Relaxed structures from a DFT study of an adlayer of CHC on Si-terminated Mo5Si3(110)

They can include metastable forms and reference structures, such as a clean host or a free molecule. Learned potentials proposed many of the starting structures, and made any amorphous part.

A slab (C2HMo30Si24), relaxed in rev-vdW-DF2 with the first 21 atoms held:
57
Lattice="10.0396 0 0 -0.743 10.012 0 0 0 25" pbc="T T F"
Si 9.141 0.834 6
Si 7.344 2.503 6
Si 5.547 4.172 6
Si 3.75 5.84 6
Si 1.953 7.509 6
Si 0.156 9.178 6
Mo 6.842 0.161 7.01
Mo 1.4 1.508 7.01
Mo 3.248 3.498 7.01
Mo 7.846 4.845 7.01
Mo -0.346 6.835 7.01
Mo 4.251 8.183 7.01
Si 4.121 0.834 7.129
Si 0.527 4.172 7.129
Si 6.973 7.509 7.129
Mo 8.93 2.409 8.058
Mo 5.758 2.597 8.058
Mo 5.335 5.746 8.058
Mo 2.164 5.935 8.058
Mo 1.741 9.083 8.058
Mo 8.61 9.272 8.058
Mo 5.01 0.01 9.404
Si 0.782 0.843 9.376
Si 7.47 0.844 9.379
Si 3.862 4.159 9.399
Si 7.215 4.165 9.377
Mo -0.361 4.997 9.404
Mo 7.856 6.692 9.422
Si 0.289 7.512 9.379
Si 3.62 7.504 9.377
Mo 6.092 8.33 9.422
Mo 3.237 1.66 9.464
Mo 1.416 3.351 9.464
Mo 5.338 5.748 10.704
Mo 8.613 9.275 10.708
Mo 8.966 2.415 10.752
Mo 5.712 2.605 10.764
Mo 2.176 5.889 10.764
Mo 1.745 9.12 10.752
Mo 6.864 0.156 11.724
Mo 7.845 4.858 11.717
Mo -0.352 6.857 11.724
Mo 4.264 8.183 11.717
Si 4.222 0.739 11.774
Si 0.425 4.265 11.774
Si 6.978 7.515 11.83
Mo 1.378 1.484 11.882
Mo 3.313 3.567 11.957
Si 9.109 0.817 12.795
Si 7.347 2.499 12.754
Si 5.625 4.229 12.803
Si 3.801 5.923 12.803
Si 1.948 7.512 12.754
Si 0.141 9.144 12.795
C 2.216 2.386 13.478
C 2.975 3.203 14.117
H 3.325 3.579 15.068

A slab (C2HMo30Si24), relaxed in rev-vdW-DF2 with the first 21 atoms held:
57
Lattice="10.0396 0 0 -0.743 10.012 0 0 0 25" pbc="T T F"
Si 9.141 0.834 6
Si 7.344 2.503 6
Si 5.547 4.172 6
Si 3.75 5.84 6
Si 1.953 7.509 6
Si 0.156 9.178 6
Mo 6.842 0.161 7.01
Mo 1.4 1.508 7.01
Mo 3.248 3.498 7.01
Mo 7.846 4.845 7.01
Mo -0.346 6.835 7.01
Mo 4.251 8.183 7.01
Si 4.121 0.834 7.129
Si 0.527 4.172 7.129
Si 6.973 7.509 7.129
Mo 8.93 2.409 8.058
Mo 5.758 2.597 8.058
Mo 5.335 5.746 8.058
Mo 2.164 5.935 8.058
Mo 1.741 9.083 8.058
Mo 8.61 9.272 8.058
Mo 5.015 0.005 9.419
Si 0.779 0.844 9.387
Si 7.485 0.821 9.381
Mo 1.422 3.341 9.431
Si 3.865 4.167 9.386
Si 7.222 4.165 9.38
Mo -0.352 4.987 9.411
Mo 7.861 6.684 9.423
Si 0.286 7.507 9.38
Si 3.64 7.494 9.381
Mo 6.1 8.319 9.421
Mo 3.252 1.641 9.502
Mo 5.723 2.562 10.718
Mo 5.336 5.728 10.728
Mo 1.773 9.122 10.717
Mo 8.627 9.273 10.729
Mo 8.94 2.41 10.753
Mo 2.163 5.925 10.753
Mo 6.869 0.133 11.734
Mo 7.859 4.854 11.722
Mo -0.355 6.821 11.722
Mo 4.281 8.158 11.734
Mo 1.384 1.541 11.838
Mo 3.214 3.512 11.838
Si 0.475 4.22 11.78
Si 6.979 7.502 11.825
Si 4.286 0.681 11.952
Si 7.314 2.494 12.742
Si 5.577 4.169 12.746
Si 1.96 7.54 12.742
Si 0.161 9.148 12.745
Si 9.123 0.829 12.801
Si 3.754 5.859 12.801
C 3.266 1.627 13.125
C 2.374 2.459 13.64
H 2.032 2.776 14.622

A slab (C6H3Mo30Si24), relaxed in rev-vdW-DF2 with the first 21 atoms held:
63
Lattice="10.0396 0 0 -0.743 10.012 0 0 0 25" pbc="T T F"
Si 9.141 0.834 6
Si 7.344 2.503 6
Si 5.547 4.172 6
Si 3.75 5.84 6
Si 1.953 7.509 6
Si 0.156 9.178 6
Mo 6.842 0.161 7.01
Mo 1.4 1.508 7.01
Mo 3.248 3.498 7.01
Mo 7.846 4.845 7.01
Mo -0.346 6.835 7.01
Mo 4.251 8.183 7.01
Si 4.121 0.834 7.129
Si 0.527 4.172 7.129
Si 6.973 7.509 7.129
Mo 8.93 2.409 8.058
Mo 5.758 2.597 8.058
Mo 5.335 5.746 8.058
Mo 2.164 5.935 8.058
Mo 1.741 9.083 8.058
Mo 8.61 9.272 8.058
Mo 5.041 0.001 9.422
Si 0.775 0.837 9.388
Si 7.493 0.813 9.393
Mo 1.44 3.334 9.408
Si 3.869 4.162 9.385
Si 7.243 4.157 9.377
Mo -0.352 4.994 9.422
Mo 7.885 6.669 9.438
Si 0.292 7.489 9.392
Si 3.641 7.497 9.389
Mo 3.25 1.645 9.482
Mo 6.106 8.323 9.47
Mo 5.756 2.597 10.723
Mo 5.349 5.707 10.717
Mo 1.758 9.084 10.713
Mo 8.914 2.403 10.762
Mo 2.149 5.966 10.783
Mo 8.647 9.242 10.752
Si 0.541 4.148 11.695
Mo 1.413 1.543 11.82
Mo 3.226 3.529 11.849
Si 7.036 7.418 11.83
Mo 4.281 8.181 11.825
Mo 6.852 0.192 11.865
Si 4.219 0.736 11.861
Mo 7.874 4.84 11.874
Mo -0.277 6.859 11.915
Si 9.169 0.842 12.785
Si 7.307 2.512 12.805
Si 5.554 4.187 12.761
Si 3.765 5.844 12.776
Si 2.011 7.597 12.818
Si 0.192 9.216 12.773
C 3.243 1.595 13.132
C 6.092 8.256 13.134
C 8.725 5.68 13.522
C 2.458 2.542 13.635
C 5.34 9.231 13.635
C 9.478 6.465 14.18
H 2.084 2.829 14.616
H 4.934 9.512 14.605
H -0.162 6.885 15.088

A slab (C6H3Mo30Si24), relaxed in rev-vdW-DF2 with the first 21 atoms held:
63
Lattice="10.0396 0 0 -0.743 10.012 0 0 0 25" pbc="T T F"
Si 9.141 0.834 6
Si 7.344 2.503 6
Si 5.547 4.172 6
Si 3.75 5.84 6
Si 1.953 7.509 6
Si 0.156 9.178 6
Mo 6.842 0.161 7.01
Mo 1.4 1.508 7.01
Mo 3.248 3.498 7.01
Mo 7.846 4.845 7.01
Mo -0.346 6.835 7.01
Mo 4.251 8.183 7.01
Si 4.121 0.834 7.129
Si 0.527 4.172 7.129
Si 6.973 7.509 7.129
Mo 8.93 2.409 8.058
Mo 5.758 2.597 8.058
Mo 5.335 5.746 8.058
Mo 2.164 5.935 8.058
Mo 1.741 9.083 8.058
Mo 8.61 9.272 8.058
Si 7.466 0.839 9.395
Si 0.762 0.852 9.379
Mo 3.224 1.685 9.435
Mo 1.42 3.357 9.417
Si 3.857 4.198 9.401
Si 7.219 4.178 9.381
Mo -0.369 5.012 9.417
Mo 7.871 6.687 9.425
Si 0.284 7.497 9.393
Si 3.632 7.503 9.389
Mo 6.083 8.36 9.411
Mo 5.008 0.024 9.472
Mo 8.921 2.403 10.75
Mo 5.721 2.623 10.745
Mo 1.731 9.12 10.708
Mo 5.352 5.748 10.753
Mo 2.168 5.948 10.801
Mo 8.652 9.255 10.768
Si 0.513 4.173 11.684
Si 6.963 7.527 11.705
Si 4.036 0.902 11.835
Mo 4.291 8.216 11.808
Mo 6.898 0.152 11.863
Mo 1.405 1.553 11.87
Mo 3.276 3.574 11.918
Mo 7.864 4.869 11.868
Mo -0.306 6.892 11.906
Si 9.16 0.832 12.812
Si 7.344 2.519 12.763
Si 5.586 4.201 12.819
Si 3.815 5.912 12.838
Si 1.994 7.579 12.776
Si 0.231 9.227 12.811
C 4.947 0.006 13.129
C 2.168 2.467 13.528
C 8.695 5.73 13.512
C 5.227 9.347 13.643
C 2.884 3.273 14.198
C 9.445 6.527 14.162
H 5.532 8.987 14.624
H 3.261 3.718 15.103
H -0.184 6.934 15.072

A slab (C6H3Mo30Si24), relaxed in rev-vdW-DF2 with the first 21 atoms held:
63
Lattice="10.0396 0 0 -0.743 10.012 0 0 0 25" pbc="T T F"
Si 9.141 0.834 6
Si 7.344 2.503 6
Si 5.547 4.172 6
Si 3.75 5.84 6
Si 1.953 7.509 6
Si 0.156 9.178 6
Mo 6.842 0.161 7.01
Mo 1.4 1.508 7.01
Mo 3.248 3.498 7.01
Mo 7.846 4.845 7.01
Mo -0.346 6.835 7.01
Mo 4.251 8.183 7.01
Si 4.121 0.834 7.129
Si 0.527 4.172 7.129
Si 6.973 7.509 7.129
Mo 8.93 2.409 8.058
Mo 5.758 2.597 8.058
Mo 5.335 5.746 8.058
Mo 2.164 5.935 8.058
Mo 1.741 9.083 8.058
Mo 8.61 9.272 8.058
Mo 5.036 0.006 9.423
Si 0.764 0.836 9.41
Si 7.46 0.85 9.37
Mo 3.238 1.642 9.449
Mo 1.421 3.334 9.424
Si 3.908 4.157 9.362
Si 7.197 4.167 9.402
Mo -0.35 4.976 9.405
Mo 7.865 6.677 9.435
Si 0.286 7.505 9.358
Si 3.623 7.525 9.37
Mo 6.087 8.321 9.501
Mo 8.926 2.393 10.734
Mo 5.302 5.8 10.742
Mo 2.172 5.938 10.702
Mo 5.777 2.572 10.806
Mo 1.776 9.063 10.754
Mo 8.578 9.267 10.761
Mo 3.229 3.571 11.72
Mo 7.973 4.83 11.731
Mo -0.276 6.801 11.687
Mo 6.855 0.139 11.845
Si 4.111 0.854 11.792
Si 0.558 4.144 11.796
Si 7.062 7.418 11.841
Mo 4.121 8.204 11.842
Mo 1.388 1.452 11.87
C 6.443 5.827 12.71
Si 9.149 0.831 12.838
Si 7.376 2.537 12.845
Si 1.911 7.409 12.841
Si 0.159 9.125 12.767
Si 3.855 5.797 12.851
C 3.051 1.826 13.091
Si 5.276 3.55 13.282
C 5.338 9.162 13.415
C 5.524 5.383 13.791
C 3.662 2.807 13.89
C 4.547 8.323 14.004
H 3.103 3.279 14.709
H 5.753 5.638 14.836
H 4.192 7.962 14.96

A slab (C8H4Mo30Si24), relaxed in rev-vdW-DF2 with the first 21 atoms held:
66
Lattice="10.0396 0 0 -0.743 10.012 0 0 0 25" pbc="T T F"
Si 9.141 0.834 6
Si 7.344 2.503 6
Si 5.547 4.172 6
Si 3.75 5.84 6
Si 1.953 7.509 6
Si 0.156 9.178 6
Mo 6.842 0.161 7.01
Mo 1.4 1.508 7.01
Mo 3.248 3.498 7.01
Mo 7.846 4.845 7.01
Mo -0.346 6.835 7.01
Mo 4.251 8.183 7.01
Si 4.121 0.834 7.129
Si 0.527 4.172 7.129
Si 6.973 7.509 7.129
Mo 8.93 2.409 8.058
Mo 5.758 2.597 8.058
Mo 5.335 5.746 8.058
Mo 2.164 5.935 8.058
Mo 1.741 9.083 8.058
Mo 8.61 9.272 8.058
Mo 5.038 0.001 9.42
Si 0.75 0.84 9.413
Si 7.465 0.849 9.376
Mo 3.232 1.637 9.441
Mo 1.426 3.33 9.396
Si 3.895 4.157 9.352
Si 7.187 4.182 9.428
Mo -0.367 4.983 9.427
Si 0.282 7.508 9.361
Si 3.62 7.516 9.379
Mo 7.867 6.675 9.464
Mo 6.078 8.319 9.501
Mo 5.275 5.776 10.746
Mo 2.147 5.962 10.728
Mo 1.766 9.052 10.739
Mo 8.907 2.411 10.755
Mo 5.769 2.576 10.798
Mo 8.594 9.259 10.78
Mo 3.237 3.561 11.713
Si 0.621 4.08 11.719
Mo 6.844 0.14 11.85
Si 4.111 0.852 11.786
Mo -0.264 6.809 11.813
Si 7.026 7.433 11.844
Mo 4.14 8.23 11.845
Mo 1.383 1.445 11.87
Mo 7.937 4.814 11.86
C 6.305 5.871 12.669
Si 9.138 0.845 12.84
Si 7.315 2.512 12.844
Si 0.175 9.153 12.797
Si 3.802 5.798 12.851
Si 1.955 7.459 12.86
C 3.057 1.812 13.082
Si 5.253 3.574 13.308
C 9.212 5.764 13.475
C 5.305 9.218 13.453
C 5.45 5.422 13.804
C 3.638 2.81 13.884
C 4.516 8.398 14.052
C 8.602 4.908 14.178
H 3.058 3.277 14.692
H 5.691 5.713 14.837
H 4.134 8.022 14.991
H 8.309 4.399 15.08

A slab (C8H4Mo30Si24), relaxed in rev-vdW-DF2 with the first 21 atoms held:
66
Lattice="10.0396 0 0 -0.743 10.012 0 0 0 25" pbc="T T F"
Si 9.141 0.834 6
Si 7.344 2.503 6
Si 5.547 4.172 6
Si 3.75 5.84 6
Si 1.953 7.509 6
Si 0.156 9.178 6
Mo 6.842 0.161 7.01
Mo 1.4 1.508 7.01
Mo 3.248 3.498 7.01
Mo 7.846 4.845 7.01
Mo -0.346 6.835 7.01
Mo 4.251 8.183 7.01
Si 4.121 0.834 7.129
Si 0.527 4.172 7.129
Si 6.973 7.509 7.129
Mo 8.93 2.409 8.058
Mo 5.758 2.597 8.058
Mo 5.335 5.746 8.058
Mo 2.164 5.935 8.058
Mo 1.741 9.083 8.058
Mo 8.61 9.272 8.058
Si 0.745 0.876 9.382
Si 7.45 0.873 9.384
Mo 3.208 1.675 9.422
Si 3.875 4.169 9.384
Si 7.191 4.172 9.382
Mo 9.645 5.003 9.41
Si 0.26 7.507 9.38
Si 3.618 7.534 9.379
Mo 6.072 8.366 9.413
Mo 4.989 0.034 9.467
Mo 1.391 3.371 9.482
Mo 7.833 6.698 9.468
Mo 5.311 5.766 10.726
Mo 2.161 5.968 10.727
Mo 1.717 9.081 10.728
Mo 8.62 9.282 10.716
Mo 8.935 2.403 10.799
Mo 5.751 2.601 10.793
Mo 6.881 0.132 11.802
Mo 1.429 1.476 11.844
Mo 3.224 3.525 11.812
Mo 7.827 4.835 11.806
Mo -0.362 6.815 11.819
Mo 4.251 8.209 11.818
Si 4.044 0.916 11.852
Si 0.438 4.259 11.859
Si 6.891 7.58 11.852
Si 9.148 0.734 12.777
Si 5.515 4.217 12.764
Si 3.757 5.872 12.778
Si 1.94 7.493 12.774
Si 0.176 9.157 12.774
Si 7.362 2.507 12.878
C 4.961 0.013 13.142
C 1.433 3.424 13.141
C 7.876 6.745 13.138
C 2.169 2.423 13.624
C 8.602 5.736 13.615
C 5.238 9.322 13.616
H 2.595 2.15 14.589
H 8.979 5.411 14.584
H 5.583 8.964 14.585
C 7.298 2.463 14.704
C 7.253 2.43 15.924
H 7.215 2.402 16.994

A slab (C8H4Mo30Si24), relaxed in rev-vdW-DF2 with the first 21 atoms held:
66
Lattice="10.0396 0 0 -0.743 10.012 0 0 0 25" pbc="T T F"
Si 9.141 0.834 6
Si 7.344 2.503 6
Si 5.547 4.172 6
Si 3.75 5.84 6
Si 1.953 7.509 6
Si 0.156 9.178 6
Mo 6.842 0.161 7.01
Mo 1.4 1.508 7.01
Mo 3.248 3.498 7.01
Mo 7.846 4.845 7.01
Mo -0.346 6.835 7.01
Mo 4.251 8.183 7.01
Si 4.121 0.834 7.129
Si 0.527 4.172 7.129
Si 6.973 7.509 7.129
Mo 8.93 2.409 8.058
Mo 5.758 2.597 8.058
Mo 5.335 5.746 8.058
Mo 2.164 5.935 8.058
Mo 1.741 9.083 8.058
Mo 8.61 9.272 8.058
Mo 5.037 0.007 9.415
Si 0.759 0.838 9.413
Si 7.472 0.841 9.37
Mo 3.237 1.648 9.442
Mo 1.427 3.336 9.404
Si 3.888 4.165 9.352
Si 7.185 4.18 9.395
Mo -0.364 4.988 9.437
Si 0.28 7.506 9.384
Si 3.619 7.51 9.378
Mo 7.866 6.679 9.467
Mo 6.078 8.324 9.487
Mo 8.908 2.403 10.739
Mo 5.286 5.76 10.744
Mo 1.78 9.07 10.737
Mo 5.783 2.585 10.791
Mo 2.124 5.982 10.759
Mo 8.616 9.251 10.792
Mo 3.251 3.578 11.714
Si 0.612 4.076 11.731
Mo 6.849 0.163 11.838
Si 4.121 0.861 11.789
Mo 7.95 4.812 11.805
Si 6.983 7.483 11.824
Mo 4.155 8.241 11.815
Mo 1.397 1.472 11.865
Mo -0.236 6.864 11.868
C 6.354 5.915 12.671
Si 9.145 0.849 12.832
Si 0.225 9.198 12.818
Si 7.35 2.519 12.858
Si 3.826 5.82 12.862
Si 1.993 7.508 12.892
C 3.083 1.838 13.08
Si 5.289 3.604 13.282
C 8.902 5.571 13.431
C 5.326 9.22 13.443
C 5.499 5.445 13.795
C 3.68 2.83 13.879
C 4.552 8.395 14.047
C -0.429 6.407 14.087
H 3.116 3.295 14.7
H 5.744 5.719 14.832
H -0.05 6.801 15.017
H 4.176 7.999 14.979

A slab (C12H6Mo30Si24), relaxed in rev-vdW-DF2 with the first 21 atoms held:
72
Lattice="10.0396 0 0 -0.743 10.012 0 0 0 25" pbc="T T F"
Si 9.141 0.834 6
Si 7.344 2.503 6
Si 5.547 4.172 6
Si 3.75 5.84 6
Si 1.953 7.509 6
Si 0.156 9.178 6
Mo 6.842 0.161 7.01
Mo 1.4 1.508 7.01
Mo 3.248 3.498 7.01
Mo 7.846 4.845 7.01
Mo -0.346 6.835 7.01
Mo 4.251 8.183 7.01
Si 4.121 0.834 7.129
Si 0.527 4.172 7.129
Si 6.973 7.509 7.129
Mo 8.93 2.409 8.058
Mo 5.758 2.597 8.058
Mo 5.335 5.746 8.058
Mo 2.164 5.935 8.058
Mo 1.741 9.083 8.058
Mo 8.61 9.272 8.058
Si 3.857 4.172 9.346
Si 0.279 7.507 9.346
Mo 5.049 0.016 9.407
Si 0.729 0.842 9.42
Si 7.478 0.862 9.399
Mo 3.214 1.623 9.431
Si 7.211 4.155 9.416
Mo 9.658 4.985 9.428
Si 3.603 7.538 9.38
Mo 1.406 3.334 9.476
Mo 7.859 6.683 9.462
Mo 6.078 8.327 9.497
Mo 5.304 5.796 10.689
Mo 1.731 9.033 10.737
Mo 5.711 2.632 10.783
Mo 2.165 5.957 10.775
Mo 8.597 9.248 10.768
Mo 8.896 2.383 10.875
Mo 3.336 3.538 11.734
Si 4.151 0.795 11.752
Mo 1.53 1.41 11.826
Si 0.588 4.284 11.789
Mo 7.825 4.856 11.83
Mo -0.323 6.834 11.764
Mo 6.819 0.15 11.877
Si 6.989 7.481 11.864
Mo 4.12 8.193 11.879
C 6.235 5.925 12.69
Si 7.243 2.493 12.831
Si 3.88 5.769 12.787
C 9.817 2.176 12.897
Si 1.912 7.408 12.933
Si 0.136 9.143 12.857
Si 9.018 0.541 13.101
C 3.169 1.763 13.072
C 0.704 3.134 13.268
Si 5.308 3.598 13.383
C 9.129 5.817 13.423
C 5.178 9.287 13.459
C 3.719 2.766 13.887
C 5.427 5.453 13.858
C 8.503 4.954 14.111
C 4.384 8.461 14.053
H 1.145 3.257 14.261
H 3.131 3.22 14.698
C 1.896 6.861 14.688
H 5.622 5.813 14.876
H 8.188 4.49 15.031
H 3.999 8.088 14.994
C 1.876 6.505 15.856
H 1.834 6.189 16.879

A slab (C12H6Mo30Si24), relaxed in rev-vdW-DF2 with the first 21 atoms held:
72
Lattice="10.0396 0 0 -0.743 10.012 0 0 0 25" pbc="T T F"
Si 9.141 0.834 6
Si 7.344 2.503 6
Si 5.547 4.172 6
Si 3.75 5.84 6
Si 1.953 7.509 6
Si 0.156 9.178 6
Mo 6.842 0.161 7.01
Mo 1.4 1.508 7.01
Mo 3.248 3.498 7.01
Mo 7.846 4.845 7.01
Mo -0.346 6.835 7.01
Mo 4.251 8.183 7.01
Si 4.121 0.834 7.129
Si 0.527 4.172 7.129
Si 6.973 7.509 7.129
Mo 8.93 2.409 8.058
Mo 5.758 2.597 8.058
Mo 5.335 5.746 8.058
Mo 2.164 5.935 8.058
Mo 1.741 9.083 8.058
Mo 8.61 9.272 8.058
Mo 5.046 0.015 9.398
Si 0.717 0.819 9.423
Si 7.488 0.852 9.403
Mo 3.204 1.619 9.428
Si 3.861 4.149 9.353
Si 7.199 4.162 9.424
Mo 9.652 4.99 9.412
Si 0.261 7.52 9.352
Si 3.615 7.549 9.36
Mo 1.396 3.321 9.469
Mo 7.846 6.671 9.463
Mo 6.082 8.333 9.501
Mo 5.235 5.797 10.729
Mo 2.183 5.961 10.686
Mo 5.708 2.623 10.771
Mo 1.779 8.998 10.758
Mo 8.902 2.393 10.859
Mo 8.591 9.237 10.858
Si 4.171 0.792 11.745
Mo 3.269 3.529 11.747
Mo 1.554 1.393 11.804
Si 0.552 4.306 11.755
Mo 7.824 4.87 11.841
Mo -0.293 6.806 11.777
Si 6.996 7.47 11.845
Mo 4.162 8.197 11.845
Mo 6.78 0.179 11.887
C 6.226 5.934 12.676
Si 7.222 2.54 12.817
Si 1.959 7.351 12.844
C -0.126 2.186 12.904
Si 3.731 5.753 12.877
Si 0.195 9.116 12.888
Si 8.95 0.675 12.982
C 3.185 1.728 13.077
C 0.787 3.175 13.228
Si 5.268 3.626 13.33
C 9.121 5.822 13.45
C 5.155 9.293 13.472
C 5.389 5.477 13.827
C 3.733 2.727 13.893
C 4.374 8.461 14.064
H 1.216 3.333 14.221
C 8.493 4.976 14.152
H 3.157 3.149 14.729
C -0.08 9.274 14.693
H 5.618 5.802 14.852
H 3.96 8.095 14.993
H 8.17 4.497 15.06
C -0.243 9.374 15.901
H -0.395 9.461 16.957

A slab (C12H6Mo30Si24), relaxed in rev-vdW-DF2 with the first 21 atoms held:
72
Lattice="10.0396 0 0 -0.743 10.012 0 0 0 25" pbc="T T F"
Si 9.141 0.834 6
Si 7.344 2.503 6
Si 5.547 4.172 6
Si 3.75 5.84 6
Si 1.953 7.509 6
Si 0.156 9.178 6
Mo 6.842 0.161 7.01
Mo 1.4 1.508 7.01
Mo 3.248 3.498 7.01
Mo 7.846 4.845 7.01
Mo -0.346 6.835 7.01
Mo 4.251 8.183 7.01
Si 4.121 0.834 7.129
Si 0.527 4.172 7.129
Si 6.973 7.509 7.129
Mo 8.93 2.409 8.058
Mo 5.758 2.597 8.058
Mo 5.335 5.746 8.058
Mo 2.164 5.935 8.058
Mo 1.741 9.083 8.058
Mo 8.61 9.272 8.058
Si 7.479 0.845 9.381
Si 0.739 0.855 9.378
Mo 3.212 1.674 9.404
Si 3.885 4.183 9.381
Si 7.184 4.192 9.378
Mo 9.657 5.011 9.404
Si 0.29 7.52 9.381
Si 3.59 7.53 9.378
Mo 6.063 8.349 9.404
Mo 4.982 0.027 9.463
Mo 1.388 3.365 9.463
Mo 7.833 6.702 9.463
Mo 8.918 2.428 10.782
Mo 5.756 2.607 10.767
Mo 5.324 5.765 10.783
Mo 2.162 5.944 10.768
Mo 1.73 9.102 10.783
Mo 8.607 9.282 10.767
Mo 6.84 0.146 11.776
Mo 1.404 1.49 11.805
Mo 3.246 3.484 11.776
Mo 7.85 4.827 11.804
Mo -0.348 6.821 11.776
Mo 4.256 8.165 11.804
Si 4.053 0.91 11.854
Si 0.459 4.247 11.855
Si 6.904 7.585 11.855
Si 9.123 0.81 12.744
Si 5.528 4.147 12.744
Si 1.934 7.484 12.745
Si 7.352 2.498 12.887
Si 3.758 5.835 12.887
Si 0.163 9.172 12.887
C 5.057 0.078 13.138
C 1.464 3.415 13.138
C 7.909 6.753 13.138
C 2.152 2.387 13.619
C 8.596 5.724 13.619
C 5.003 9.062 13.619
H 2.562 2.084 14.583
H 9.006 5.421 14.583
H 5.412 8.758 14.582
C 7.281 2.464 14.714
C 3.686 5.801 14.714
C 0.089 9.139 14.714
C 7.234 2.446 15.933
C 3.635 5.781 15.933
C 0.037 9.122 15.933
H 7.19 2.429 17.003
H 3.589 5.763 17.003
H -0.011 9.106 17.003

A slab (C12H6Mo30Si24), relaxed in rev-vdW-DF2 with the first 21 atoms held:
72
Lattice="10.0396 0 0 -0.743 10.012 0 0 0 25" pbc="T T F"
Si 9.141 0.834 6
Si 7.344 2.503 6
Si 5.547 4.172 6
Si 3.75 5.84 6
Si 1.953 7.509 6
Si 0.156 9.178 6
Mo 6.842 0.161 7.01
Mo 1.4 1.508 7.01
Mo 3.248 3.498 7.01
Mo 7.846 4.845 7.01
Mo -0.346 6.835 7.01
Mo 4.251 8.183 7.01
Si 4.121 0.834 7.129
Si 0.527 4.172 7.129
Si 6.973 7.509 7.129
Mo 8.93 2.409 8.058
Mo 5.758 2.597 8.058
Mo 5.335 5.746 8.058
Mo 2.164 5.935 8.058
Mo 1.741 9.083 8.058
Mo 8.61 9.272 8.058
Si 0.261 7.518 9.336
Mo 5.055 0.02 9.405
Si 0.724 0.853 9.419
Si 7.506 0.861 9.401
Mo 3.205 1.623 9.45
Si 3.871 4.131 9.361
Si 7.185 4.158 9.429
Mo 9.642 4.989 9.416
Si 3.618 7.549 9.361
Mo 1.389 3.335 9.474
Mo 7.844 6.672 9.463
Mo 6.082 8.329 9.482
Mo 5.216 5.792 10.715
Mo 2.158 5.973 10.691
Mo 1.78 8.997 10.739
Mo 8.637 9.253 10.75
Mo 5.714 2.604 10.804
Mo 8.898 2.418 10.913
Mo 3.216 3.551 11.741
Mo 6.884 0.136 11.848
Si 4.191 0.787 11.755
Mo 1.545 1.373 11.836
Si 0.529 4.316 11.783
Mo 7.801 4.891 11.836
Mo -0.297 6.828 11.756
Si 6.994 7.509 11.838
Mo 4.175 8.213 11.849
C 6.199 5.993 12.66
C 9.865 2.165 12.891
Si 7.302 2.505 12.917
Si 3.679 5.77 12.881
Si 1.951 7.424 12.867
Si 0.22 9.111 12.877
Si 9.116 0.496 13.075
C 3.202 1.748 13.067
C 0.761 3.14 13.235
Si 5.227 3.689 13.231
C 9.123 5.852 13.412
C 5.219 9.324 13.454
C 5.357 5.515 13.802
C 3.748 2.758 13.873
C 8.428 5.025 14.083
C 4.404 8.54 14.062
H 1.204 3.272 14.226
C 7.375 2.3 14.74
H 3.171 3.176 14.713
H 5.589 5.808 14.836
H 8.092 4.574 15.004
H 3.984 8.196 14.997
C 7.335 2.176 15.954
H 7.302 2.029 17.015

A slab (C14H7Mo30Si24), relaxed in rev-vdW-DF2 with the first 21 atoms held:
75
Lattice="10.0396 0 0 -0.743 10.012 0 0 0 25" pbc="T T F"
Si 9.141 0.834 6
Si 7.344 2.503 6
Si 5.547 4.172 6
Si 3.75 5.84 6
Si 1.953 7.509 6
Si 0.156 9.178 6
Mo 6.842 0.161 7.01
Mo 1.4 1.508 7.01
Mo 3.248 3.498 7.01
Mo 7.846 4.845 7.01
Mo -0.346 6.835 7.01
Mo 4.251 8.183 7.01
Si 4.121 0.834 7.129
Si 0.527 4.172 7.129
Si 6.973 7.509 7.129
Mo 8.93 2.409 8.058
Mo 5.758 2.597 8.058
Mo 5.335 5.746 8.058
Mo 2.164 5.935 8.058
Mo 1.741 9.083 8.058
Mo 8.61 9.272 8.058
Si 0.275 7.512 9.335
Mo 5.053 0.018 9.401
Si 0.722 0.85 9.416
Si 7.497 0.865 9.399
Mo 3.211 1.622 9.44
Si 3.868 4.144 9.354
Si 7.198 4.155 9.42
Mo 9.652 4.986 9.425
Si 3.604 7.537 9.376
Mo 1.393 3.335 9.472
Mo 7.857 6.681 9.458
Mo 6.08 8.326 9.487
Mo 5.282 5.781 10.679
Mo 1.751 9.027 10.726
Mo 5.718 2.612 10.8
Mo 2.149 5.955 10.767
Mo 8.618 9.248 10.75
Mo 8.886 2.411 10.919
Mo 3.269 3.555 11.728
Mo -0.315 6.841 11.745
Si 4.169 0.796 11.752
Mo 1.527 1.398 11.822
Si 0.55 4.293 11.804
Mo 7.811 4.883 11.829
Mo 6.859 0.129 11.85
Si 6.978 7.501 11.851
Mo 4.127 8.197 11.872
C 6.214 5.966 12.682
Si 3.841 5.774 12.783
C 9.827 2.149 12.906
Si 7.3 2.493 12.925
Si 1.917 7.407 12.928
Si 0.175 9.128 12.85
Si 9.073 0.481 13.078
C 3.175 1.757 13.061
C 0.704 3.127 13.271
Si 5.238 3.651 13.281
C 9.128 5.856 13.402
C 5.178 9.321 13.443
C 5.395 5.478 13.839
C 3.717 2.766 13.875
C 4.365 8.525 14.048
C 8.45 5.025 14.08
H 1.156 3.244 14.261
H 3.128 3.206 14.692
C 1.91 6.815 14.67
C 7.407 2.295 14.75
H 5.592 5.8 14.87
H 8.111 4.577 15.002
H 3.971 8.164 14.99
C 1.894 6.425 15.828
C 7.38 2.176 15.966
H 1.854 6.074 16.839
H 7.359 2.032 17.027
